Relaxed surfaces of AgCuHgSiS4 (I-4)

Miller indices refer to the conventional cell with roughly a = 5.6 Å, c = 10.8 Å. A slab's termination, or an adsorbate's site, needn't be the most stable one. Unless it was free, the lattice is the bulk crystal's, which may come from another functional.

A (001) slab (3 Ag, 3 Cu, 3 Hg, 12 S and 3 Si atoms), relaxed in r2SCAN with the first 10 atoms held:
24
Lattice="5.5743 0 0 0 5.5743 0 0 0 30.3851" pbc="T T F"
Cu 0 0 12.528
Ag 2.787 2.787 12.528
S 1.098 1.484 13.89
S 4.476 4.09 13.89
Hg 2.787 0 15.193
Si 0 2.787 15.193
S 4.271 1.689 16.495
S 1.303 3.885 16.495
Ag 0 0 17.857
Cu 2.787 2.787 17.857
Ag 0 0 8.123
S 1.853 1.392 8.518
S 3.721 4.182 8.518
Hg 0 2.787 9.777
Si 2.787 0 9.867
S 4.099 1.1 11.168
S 1.476 4.474 11.168
S 1.663 1.299 19.217
S 3.911 4.276 19.217
Si 2.787 0 20.504
Hg 0 2.787 20.647
S 3.871 1.25 21.898
S 1.703 4.325 21.898
Cu 0 0 22.028

A (110) slab (6 Ag, 6 Cu, 6 Hg, 24 S and 6 Si atoms), relaxed in r2SCAN:
48
Lattice="7.8832 0 0 0 10.6567 0 0 0 26.2248" pbc="T T F"
S 5.413 1.557 7.323
S 1.707 6.872 7.293
Ag 7.042 10.61 7.863
Cu 0.513 5.326 8.098
S 3.544 9.321 8.786
Si 5.872 2.622 9.026
S 7.842 3.499 8.988
S 4.408 4.241 9.098
Si 1.942 7.895 9.064
Hg 5.679 8.373 9.523
S 0.243 9.238 9.458
Hg 2.56 2.883 9.791
S 5.896 1.399 10.855
Ag 0.082 5.204 10.867
S 2.151 6.699 10.865
Ag 3.884 10.478 11.003
Cu 3.975 5.3 11.1
Cu 7.734 0.063 11.205
S 5.858 6.648 11.411
S 1.772 1.293 11.481
S 3.659 3.949 12.981
S 7.603 9.338 13.048
Hg 5.968 2.603 13.123
Si 1.947 2.661 13.146
Hg 1.915 7.931 13.102
Si 5.936 7.99 13.079
S 0.28 4.009 13.177
S 4.225 9.278 13.243
S 6.111 6.621 14.744
S 2.025 1.32 14.814
Cu 0.149 5.391 15.02
Cu 3.908 10.628 15.124
Ag 3.999 5.149 15.222
S 5.732 1.37 15.359
S 1.987 6.727 15.37
Ag 7.801 10.533 15.357
Hg 5.324 8.211 16.434
Hg 2.204 3.045 16.702
S 7.64 3.91 16.767
S 3.475 9.569 17.126
Si 5.941 2.567 17.161
Si 2.012 7.951 17.199
S 0.041 8.828 17.237
S 4.339 3.992 17.439
Cu 7.37 10.655 18.127
Ag 0.841 5.282 18.362
S 6.176 1.543 18.932
S 2.471 6.886 18.901

A (001) slab (3 Ag, 3 Cu, 3 Hg, 12 S and 3 Si atoms), relaxed in r2SCAN with the first 8 atoms held:
24
Lattice="5.5743 0 0 0 5.5743 0 0 0 29.0237" pbc="T T F"
Cu 0 0 12.528
Ag 2.787 2.787 12.528
S 1.098 1.484 13.89
S 4.476 4.09 13.89
Hg 2.787 0 15.193
Si 0 2.787 15.193
S 4.271 1.689 16.495
S 1.303 3.885 16.495
Ag 0 0 6.885
Cu 2.787 2.787 8.11
S 1.557 1.128 8.438
S 4.017 4.447 8.438
Si 2.787 0 9.845
Hg 0 2.787 9.931
S 4.063 1.085 11.141
S 1.511 4.489 11.141
Ag 0 0 17.98
Cu 2.787 2.787 17.961
S 1.65 1.334 19.226
S 3.925 4.24 19.226
Si 2.787 0 20.491
Hg 0 2.787 21.043
S 4.019 1.059 21.842
S 1.555 4.515 21.842

A (101) slab (6 Ag, 6 Cu, 6 Hg, 24 S and 6 Si atoms), relaxed in r2SCAN with the first 20 atoms held:
48
Lattice="6.6278 0 0 -1.9396 10.1149 0 0 0 29.2181" pbc="T T F"
S 3.351 3.38 11.428
S -0.932 8.438 11.428
Hg 0.97 2.622 12.139
Hg 3.314 7.68 12.139
S -0.164 4.783 13.032
S 2.18 9.841 13.032
Cu 4.284 4.158 13.374
Cu 0 9.216 13.374
S 0.683 0.894 14.058
S 3.027 5.951 14.058
Si 5.253 0.637 14.609
Si 0.97 5.694 14.609
S 4.292 2.519 14.978
S 0.009 7.576 14.978
Ag 1.94 2.173 15.844
Ag 4.284 7.23 15.844
S 1.007 4.467 16.368
S 3.351 9.524 16.368
Hg 5.253 3.709 17.079
Hg 0.97 8.766 17.079
S 2.07 4.007 8.038
S 4.593 8.82 7.958
Hg 2.806 1.785 8.219
S 5.224 4.988 8.86
Cu 0.115 3.393 9.043
Cu 2.764 8.216 8.982
S 1.071 9.706 9.047
Si -1.081 9.564 9.608
Si 3.333 4.687 9.7
S -0.002 1.412 10.088
S 2.213 6.464 10.173
Ag -0.261 6.035 10.794
Ag 4.227 1.042 10.862
S 4.062 5.832 17.923
S 1.823 0.842 18.023
Cu 6.236 0.254 18.28
Cu 1.896 5.167 18.404
S 0.601 7.009 18.959
S 5.015 2.016 19.064
Si 2.928 1.884 19.579
Si 5.17 6.616 19.592
S 4.075 8.551 19.774
S 2.076 3.693 20.118
Ag -0.376 3.763 20.411
Ag 1.689 8.599 20.484
Hg -0.939 9.728 20.99
S 5.135 5.71 21.408
S 3.014 0.726 21.476

A (103) slab (4 Ag, 4 Cu, 4 Hg, 16 S and 4 Si atoms), relaxed in r2SCAN with the first 12 atoms held:
32
Lattice="5.5743 0 0 -2.7871 9.9149 0 0 0 26.1424" pbc="T T F"
S 1.689 6.095 11.103
Cu 2.787 8.077 11.453
S 1.303 9.735 12.011
Hg 0 1.945 12.202
S 3.885 3.896 12.503
Ag 0 5.727 12.951
S -1.303 7.883 13.191
Si 0 9.509 13.7
S 1.689 1.394 14.098
Cu 2.787 3.377 14.449
S 1.303 5.034 15.007
Hg 2.787 7.159 15.198
S 1.427 7.518 7.335
S 4.578 1.042 7.759
Si 2.327 9.053 8.359
S 3.957 4.5 8.917
Cu -0.28 2.703 9.042
Hg 0.013 6.348 8.996
S -1.612 8.706 9.589
Ag 3.088 0.568 9.722
S 1.582 2.601 10.234
Si 2.797 4.326 10.714
S 1.137 9.141 15.487
S 4.407 3.126 16.053
Ag 0.298 0.828 16.259
Si 0.047 4.788 16.755
S -1.059 6.639 17.107
Cu -0.427 8.824 17.073
Hg 2.867 2.089 17.624
Ag 2.739 5.596 18.274
S 1.479 0.363 18.426
S 0.859 4.228 18.591
